Relaxed structures from a DFT study of interstitial F at the 30° Shockley partial in Si (Fd-3m)

They can include metastable forms and reference structures, such as a clean host or a free molecule. Learned potentials proposed many of the starting structures, and made any amorphous part.

The defect in the perfect supercell (FSi576), relaxed in r2SCAN:
577
Lattice="20.0042 -18.8602 0 20.0042 18.8602 0 0 0 15.3993" pbc="T T T"
Si 20.005 -16.501 0
Si 22.227 -15.716 0
Si 15.559 -13.358 0
Si 22.226 -13.356 0.002
Si 17.781 -12.574 0
Si 11.114 -10.214 0
Si 17.781 -10.215 0
Si 24.442 -10.217 0.004
Si 13.336 -9.43 0
Si 20.003 -9.431 0
Si 26.657 -9.419 0.002
Si 13.337 -7.071 0
Si 20.005 -7.072 0
Si 26.673 -7.064 0.003
Si 8.891 -6.286 0.001
Si 15.559 -6.287 0.001
Si 22.228 -6.287 0
Si 8.891 -3.927 0.001
Si 15.56 -3.929 0
Si 22.227 -3.929 -0.001
Si 28.893 -3.928 0.001
Si 35.566 -3.925 -0.001
Si 4.443 -3.145 0.001
Si 11.114 -3.142 0.001
Si 17.782 -3.143 0.001
Si 24.45 -3.143 0
Si 31.117 -3.144 -0.002
Si 4.443 -0.788 0
Si 11.114 -0.783 0
Si 17.782 -0.784 0
Si 24.449 -0.784 -0.001
Si 31.118 -0.785 -0.001
Si 37.787 -0.783 0
Si 0 0.001 0.001
Si 6.664 -0.003 0.001
Si 13.338 -0.003 0.005
Si 20.004 0.001 0
Si 26.672 0.001 -0.001
Si 33.34 0 0
Si 13.337 2.354 0.006
Si 20.004 2.359 0
Si 26.672 2.359 -0.001
Si 33.34 2.359 0
Si 8.885 3.132 0.013
Si 15.559 3.144 0.003
Si 22.226 3.144 0
Si 28.895 3.144 0
Si 35.563 3.144 0
Si 8.878 5.482 0.024
Si 15.566 5.504 0.006
Si 22.228 5.503 0
Si 28.896 5.502 -0.001
Si 17.786 6.286 0.004
Si 24.45 6.288 0
Si 31.117 6.287 0
Si 17.781 8.645 -0.001
Si 24.451 8.646 0
Si 11.13 8.666 0.025
Si 13.345 9.44 0.012
Si 20.003 9.43 0
Si 26.673 9.431 0
Si 20.004 11.788 0
Si 26.673 11.789 0
Si 15.56 12.578 0
Si 22.226 12.573 0.001
Si 22.226 14.931 0
Si 17.783 15.719 0
Si 18.892 -15.717 1.925
Si 18.891 -13.358 1.926
Si 25.553 -13.356 1.926
Si 14.447 -12.573 1.925
Si 21.112 -12.574 1.926
Si 14.447 -10.215 1.925
Si 21.111 -10.215 1.927
Si 27.788 -10.218 1.916
Si 10.002 -9.43 1.925
Si 16.67 -9.43 1.925
Si 23.333 -9.431 1.927
Si 10.003 -7.071 1.925
Si 16.671 -7.072 1.925
Si 23.339 -7.072 1.925
Si 30.002 -7.065 1.925
Si 12.225 -6.286 1.925
Si 18.893 -6.287 1.925
Si 25.56 -6.282 1.926
Si 32.228 -6.287 1.923
Si 5.557 -3.928 1.925
Si 12.225 -3.928 1.925
Si 18.893 -3.928 1.925
Si 25.56 -3.924 1.926
Si 32.229 -3.928 1.924
Si 7.779 -3.143 1.926
Si 14.449 -3.145 1.927
Si 21.116 -3.143 1.925
Si 27.783 -3.14 1.925
Si 34.451 -3.143 1.925
Si 1.112 -0.785 1.925
Si 7.78 -0.784 1.925
Si 14.449 -0.788 1.928
Si 21.116 -0.785 1.924
Si 27.783 -0.783 1.925
Si 34.452 -0.785 1.924
Si 3.333 0.001 1.926
Si 10.005 -0.003 1.93
Si 16.671 0.001 1.926
Si 23.338 0.001 1.925
Si 30.006 0 1.924
Si 36.674 0 1.925
Si 3.334 2.359 1.925
Si 10.008 2.353 1.929
Si 16.671 2.359 1.926
Si 23.338 2.359 1.924
Si 30.006 2.359 1.924
Si 36.674 2.359 1.925
Si 5.556 3.144 1.925
Si 12.229 3.147 1.932
Si 18.893 3.144 1.926
Si 25.56 3.145 1.924
Si 32.228 3.144 1.925
Si 12.223 5.505 1.915
Si 18.898 5.503 1.927
Si 25.562 5.503 1.924
Si 32.229 5.502 1.924
Si 7.772 6.278 1.936
Si 14.446 6.282 1.931
Si 21.119 6.287 1.927
Si 27.784 6.287 1.925
Si 14.456 8.643 1.928
Si 21.117 8.646 1.924
Si 27.785 8.646 1.924
Si 10.008 9.439 1.935
Si 16.675 9.429 1.929
Si 23.339 9.431 1.925
Si 16.671 11.788 1.924
Si 23.339 11.789 1.925
Si 18.892 12.574 1.926
Si 25.561 12.574 1.926
Si 18.893 14.932 1.925
Si 21.115 15.717 1.926
Si 20.004 -16.502 3.85
Si 15.557 -13.358 3.85
Si 11.113 -10.215 3.85
Si 24.451 -10.215 3.849
Si 13.335 -9.43 3.85
Si 26.676 -9.434 3.844
Si 13.337 -7.072 3.85
Si 20.004 -7.072 3.85
Si 26.672 -7.073 3.848
Si 22.227 -6.287 3.85
Si 22.227 -3.928 3.849
Si 35.563 -3.929 3.849
Si 31.117 -3.143 3.849
Si 4.447 -0.784 3.85
Si 17.782 -0.785 3.85
Si 24.449 -0.783 3.85
Si 31.117 -0.785 3.849
Si 37.786 -0.785 3.85
Si 26.671 0.003 3.85
Si 33.339 0 3.85
Si 6.669 2.361 3.85
Si 20.005 2.359 3.85
Si 26.672 2.361 3.849
Si 33.34 2.359 3.849
Si 22.227 3.145 3.85
Si 28.894 3.144 3.85
Si 35.562 3.144 3.85
Si 22.231 5.503 3.85
Si 28.895 5.502 3.849
Si 11.121 6.282 3.847
Si 24.452 6.288 3.85
Si 31.117 6.287 3.85
Si 24.452 8.646 3.849
Si 13.336 9.428 3.85
Si 26.673 9.431 3.85
Si 13.335 11.787 3.848
Si 20.006 11.789 3.85
Si 15.558 12.572 3.85
Si 22.228 14.933 3.85
Si 17.781 15.717 3.85
Si 22.226 -15.716 3.851
Si 22.223 -13.358 3.851
Si 17.778 -12.574 3.85
Si 24.444 -12.574 3.852
Si 17.78 -10.215 3.85
Si 20.001 -9.43 3.851
Si 8.891 -6.286 3.851
Si 15.559 -6.288 3.85
Si 28.894 -6.282 3.85
Si 8.892 -3.928 3.85
Si 15.56 -3.931 3.85
Si 28.893 -3.925 3.85
Si 4.446 -3.142 3.851
Si 11.115 -3.146 3.852
Si 17.782 -3.143 3.85
Si 24.448 -3.141 3.851
Si 11.116 -0.788 3.852
Si -0.001 0 3.85
Si 6.669 0.002 3.851
Si 13.339 -0.003 3.854
Si 20.005 0 3.85
Si 13.337 2.355 3.851
Si 8.893 3.144 3.851
Si 15.559 3.144 3.852
Si 8.893 5.505 3.853
Si 15.564 5.504 3.851
Si 17.786 6.286 3.853
Si 11.113 8.643 3.853
Si 17.787 8.645 3.852
Si 20.008 9.431 3.852
Si 26.673 11.789 3.85
Si 22.227 12.574 3.851
Si 18.891 -15.717 5.775
Si 18.889 -13.358 5.774
Si 25.561 -13.356 5.775
Si 14.445 -12.573 5.775
Si 21.11 -12.573 5.775
Si 14.446 -10.215 5.775
Si 21.115 -10.215 5.774
Si 27.783 -10.214 5.774
Si 10.002 -9.43 5.775
Si 16.668 -9.431 5.775
Si 23.339 -9.431 5.775
Si 10.003 -7.071 5.775
Si 16.671 -7.073 5.775
Si 23.338 -7.072 5.774
Si 30.005 -7.072 5.773
Si 12.226 -6.289 5.776
Si 18.892 -6.286 5.775
Si 25.561 -6.288 5.774
Si 32.228 -6.288 5.774
Si 5.558 -3.927 5.775
Si 12.227 -3.931 5.775
Si 18.893 -3.928 5.775
Si 25.561 -3.928 5.774
Si 32.228 -3.929 5.774
Si 7.78 -3.142 5.776
Si 14.449 -3.146 5.776
Si 21.115 -3.143 5.775
Si 27.781 -3.139 5.774
Si 34.451 -3.144 5.774
Si 1.112 -0.784 5.775
Si 7.781 -0.783 5.775
Si 14.45 -0.789 5.776
Si 21.116 -0.785 5.774
Si 27.782 -0.781 5.774
Si 34.451 -0.785 5.774
Si 3.334 0.001 5.775
Si 10.004 0.001 5.776
Si 16.671 0 5.776
Si 23.337 0.003 5.775
Si 30.005 0.001 5.774
Si 36.673 0 5.775
Si 3.335 2.36 5.775
Si 10.003 2.36 5.776
Si 16.671 2.359 5.775
Si 23.338 2.36 5.774
Si 30.006 2.359 5.774
Si 36.673 2.358 5.774
Si 5.557 3.145 5.776
Si 12.227 3.145 5.776
Si 18.894 3.144 5.775
Si 25.561 3.145 5.775
Si 32.228 3.144 5.775
Si 12.222 5.505 5.775
Si 18.899 5.502 5.775
Si 25.563 5.503 5.774
Si 32.228 5.502 5.774
Si 7.782 6.286 5.776
Si 14.448 6.285 5.776
Si 21.12 6.287 5.775
Si 27.785 6.287 5.775
Si 14.448 8.645 5.774
Si 21.121 8.646 5.775
Si 27.785 8.646 5.775
Si 10.004 9.427 5.775
Si 16.671 9.429 5.775
Si 23.341 9.431 5.775
Si 16.67 11.788 5.774
Si 23.34 11.789 5.775
Si 18.893 12.574 5.775
Si 25.562 12.575 5.775
Si 18.893 14.932 5.774
Si 21.115 15.718 5.775
Si 20.004 -16.502 7.699
Si 22.226 -15.716 7.7
Si 15.557 -13.358 7.699
Si 22.223 -13.357 7.698
Si 17.778 -12.573 7.7
Si 24.444 -12.574 7.699
Si 11.113 -10.214 7.7
Si 17.779 -10.215 7.698
Si 24.451 -10.215 7.699
Si 13.335 -9.43 7.701
Si 20.001 -9.43 7.698
Si 26.676 -9.433 7.705
Si 13.337 -7.072 7.701
Si 20.004 -7.072 7.699
Si 26.672 -7.072 7.699
Si 8.891 -6.286 7.7
Si 15.56 -6.288 7.7
Si 22.227 -6.287 7.7
Si 28.893 -6.282 7.697
Si 8.892 -3.928 7.7
Si 15.56 -3.931 7.7
Si 22.227 -3.928 7.699
Si 28.893 -3.924 7.696
Si 35.563 -3.929 7.699
Si 4.446 -3.142 7.7
Si 11.115 -3.145 7.7
Si 17.782 -3.143 7.7
Si 24.448 -3.141 7.698
Si 31.117 -3.143 7.699
Si 4.447 -0.783 7.7
Si 11.116 -0.788 7.699
Si 17.782 -0.785 7.7
Si 24.449 -0.783 7.698
Si 31.117 -0.784 7.699
Si 37.786 -0.785 7.699
Si -0.001 0 7.7
Si 6.669 0.002 7.701
Si 13.339 -0.002 7.699
Si 20.005 0 7.7
Si 26.671 0.003 7.699
Si 33.339 0 7.699
Si 6.669 2.361 7.701
Si 13.337 2.356 7.7
Si 20.005 2.359 7.7
Si 26.672 2.361 7.699
Si 33.34 2.359 7.699
Si 8.893 3.145 7.701
Si 15.559 3.144 7.7
Si 22.227 3.145 7.7
Si 28.894 3.144 7.7
Si 35.562 3.144 7.7
Si 8.893 5.505 7.696
Si 15.563 5.504 7.699
Si 22.231 5.503 7.7
Si 28.895 5.503 7.7
Si 11.12 6.282 7.705
Si 17.785 6.286 7.698
Si 24.452 6.288 7.7
Si 31.117 6.287 7.7
Si 11.113 8.643 7.695
Si 17.787 8.645 7.697
Si 24.452 8.646 7.7
Si 13.337 9.428 7.7
Si 20.008 9.431 7.699
Si 26.673 9.431 7.7
Si 13.335 11.787 7.7
Si 20.006 11.789 7.699
Si 26.673 11.789 7.7
Si 15.558 12.572 7.7
Si 22.227 12.574 7.7
Si 22.228 14.933 7.7
Si 17.781 15.717 7.7
Si 18.892 -15.717 9.625
Si 18.89 -13.358 9.623
Si 25.553 -13.356 9.623
Si 14.447 -12.573 9.625
Si 21.111 -12.574 9.624
Si 14.447 -10.215 9.625
Si 21.111 -10.215 9.621
Si 27.787 -10.216 9.632
Si 10.002 -9.429 9.625
Si 16.67 -9.43 9.625
Si 23.332 -9.431 9.622
Si 30.012 -9.42 9.614
Si 10.003 -7.071 9.625
Si 16.671 -7.072 9.625
Si 23.339 -7.072 9.623
Si 30.002 -7.063 9.622
Si 12.225 -6.286 9.626
Si 18.893 -6.287 9.625
Si 25.56 -6.281 9.622
Si 32.228 -6.286 9.625
Si 5.557 -3.928 9.625
Si 12.226 -3.928 9.626
Si 18.893 -3.928 9.625
Si 25.56 -3.924 9.621
Si 32.229 -3.928 9.623
Si 7.779 -3.142 9.625
Si 14.449 -3.145 9.625
Si 21.116 -3.143 9.625
Si 27.783 -3.139 9.623
Si 34.451 -3.143 9.624
Si 1.112 -0.785 9.624
Si 7.78 -0.784 9.626
Si 14.449 -0.788 9.623
Si 21.116 -0.785 9.624
Si 27.782 -0.782 9.623
Si 34.452 -0.784 9.624
Si 3.334 0.001 9.625
Si 10.005 -0.003 9.623
Si 16.671 0.001 9.625
Si 23.338 0.001 9.625
Si 30.006 0.001 9.624
Si 36.674 0.001 9.624
Si 3.334 2.359 9.625
Si 10.007 2.354 9.622
Si 16.671 2.359 9.625
Si 23.338 2.359 9.624
Si 30.006 2.359 9.624
Si 36.674 2.359 9.624
Si 5.556 3.145 9.627
Si 12.228 3.148 9.621
Si 18.893 3.144 9.625
Si 25.56 3.145 9.625
Si 32.228 3.144 9.625
Si 12.221 5.506 9.636
Si 18.897 5.503 9.623
Si 25.562 5.503 9.625
Si 32.229 5.502 9.624
Si 7.772 6.279 9.616
Si 14.445 6.282 9.62
Si 21.118 6.287 9.624
Si 27.784 6.287 9.625
Si 14.457 8.643 9.62
Si 21.117 8.646 9.625
Si 27.785 8.646 9.625
Si 16.675 9.429 9.621
Si 23.339 9.431 9.625
Si 16.671 11.788 9.624
Si 23.339 11.789 9.624
Si 18.893 12.574 9.624
Si 25.561 12.574 9.625
Si 18.893 14.932 9.624
Si 21.115 15.717 9.625
Si 20.005 -16.501 11.549
Si 15.559 -13.358 11.549
Si 22.226 -13.356 11.546
Si 11.114 -10.214 11.55
Si 17.782 -10.215 11.549
Si 24.442 -10.217 11.544
Si 20.004 -9.43 11.549
Si 26.656 -9.419 11.548
Si 20.005 -7.072 11.549
Si 26.673 -7.063 11.543
Si 22.228 -6.287 11.55
Si 22.227 -3.929 11.549
Si 28.893 -3.927 11.545
Si 35.566 -3.924 11.549
Si 24.45 -3.142 11.549
Si 31.117 -3.143 11.55
Si 17.782 -0.784 11.55
Si 24.449 -0.784 11.549
Si 31.118 -0.785 11.548
Si 37.787 -0.783 11.549
Si 0 0.001 11.55
Si 13.338 -0.002 11.547
Si 20.004 0.001 11.55
Si 26.672 0.001 11.549
Si 33.34 0.001 11.549
Si 13.337 2.354 11.545
Si 20.004 2.359 11.55
Si 26.672 2.359 11.549
Si 33.34 2.359 11.549
Si 8.884 3.133 11.54
Si 15.558 3.145 11.549
Si 22.227 3.144 11.55
Si 28.895 3.144 11.549
Si 35.563 3.144 11.55
Si 8.877 5.483 11.525
Si 15.565 5.504 11.544
Si 22.228 5.503 11.549
Si 28.896 5.502 11.549
Si 17.785 6.286 11.547
Si 24.45 6.288 11.55
Si 31.117 6.287 11.55
Si 24.451 8.646 11.55
Si 11.13 8.668 11.523
Si 13.346 9.44 11.538
Si 20.004 11.788 11.549
Si 26.673 11.789 11.55
Si 15.561 12.579 11.55
Si 22.226 12.573 11.55
Si 22.226 14.931 11.549
Si 17.783 15.719 11.549
Si 22.227 -15.716 11.551
Si 17.781 -12.574 11.55
Si 24.447 -12.578 11.556
Si 13.336 -9.43 11.55
Si 13.337 -7.071 11.55
Si 8.891 -6.286 11.55
Si 15.559 -6.287 11.55
Si 28.899 -6.283 11.556
Si 8.891 -3.927 11.55
Si 15.56 -3.929 11.55
Si 4.444 -3.145 11.55
Si 11.114 -3.142 11.551
Si 17.782 -3.143 11.55
Si 4.443 -0.788 11.55
Si 11.114 -0.783 11.551
Si 6.664 -0.002 11.551
Si 6.663 2.354 11.553
Si 11.104 6.295 11.568
Si 17.781 8.645 11.55
Si 20.003 9.43 11.55
Si 26.672 9.431 11.55
Si 13.34 11.796 11.551
Si 18.893 -15.716 13.475
Si 18.894 -13.357 13.474
Si 25.574 -13.353 13.474
Si 14.447 -12.573 13.475
Si 21.116 -12.574 13.475
Si 14.448 -10.215 13.474
Si 21.116 -10.215 13.474
Si 27.752 -10.191 13.473
Si 10.002 -9.429 13.475
Si 16.67 -9.43 13.475
Si 23.338 -9.432 13.474
Si 10.003 -7.071 13.475
Si 16.671 -7.072 13.474
Si 23.34 -7.073 13.473
Si 30.007 -7.087 13.473
Si 12.225 -6.286 13.475
Si 18.893 -6.287 13.475
Si 25.562 -6.286 13.474
Si 32.222 -6.283 13.474
Si 5.557 -3.928 13.475
Si 12.225 -3.927 13.475
Si 18.893 -3.928 13.474
Si 25.561 -3.928 13.473
Si 32.233 -3.927 13.473
Si 7.779 -3.141 13.475
Si 14.448 -3.143 13.475
Si 21.116 -3.143 13.474
Si 27.784 -3.143 13.474
Si 34.453 -3.139 13.474
Si 1.11 -0.787 13.474
Si 7.78 -0.783 13.475
Si 14.447 -0.784 13.475
Si 21.116 -0.785 13.474
Si 27.783 -0.785 13.473
Si 34.453 -0.782 13.474
Si 3.331 -0.002 13.475
Si 10.002 0.008 13.476
Si 16.67 0.002 13.475
Si 23.338 0.001 13.474
Si 30.006 0 13.474
Si 36.675 0.002 13.474
Si 3.334 2.355 13.475
Si 10.002 2.369 13.475
Si 16.669 2.36 13.475
Si 23.338 2.359 13.474
Si 30.006 2.358 13.474
Si 36.675 2.36 13.474
Si 5.55 3.149 13.476
Si 12.237 3.134 13.476
Si 18.892 3.144 13.475
Si 25.56 3.144 13.474
Si 32.228 3.144 13.474
Si 12.253 5.484 13.475
Si 18.894 5.503 13.474
Si 25.562 5.503 13.474
Si 32.229 5.502 13.474
Si 7.802 6.296 13.475
Si 14.462 6.279 13.475
Si 21.116 6.287 13.475
Si 27.784 6.287 13.475
F 9.997 7.08 13.474
Si 14.44 8.643 13.474
Si 21.116 8.646 13.474
Si 27.784 8.646 13.474
Si 10.002 9.402 13.474
Si 16.663 9.427 13.475
Si 23.338 9.431 13.475
Si 16.669 11.787 13.474
Si 23.338 11.789 13.474
Si 18.891 12.572 13.475
Si 25.561 12.574 13.475
Si 18.892 14.931 13.474
Si 21.114 15.715 13.475
Si 24.447 -12.578 15.393
Si 28.898 -6.284 15.392
Si 6.663 2.354 15.397
Si 11.106 6.292 15.386
Si 13.34 11.796 15.396
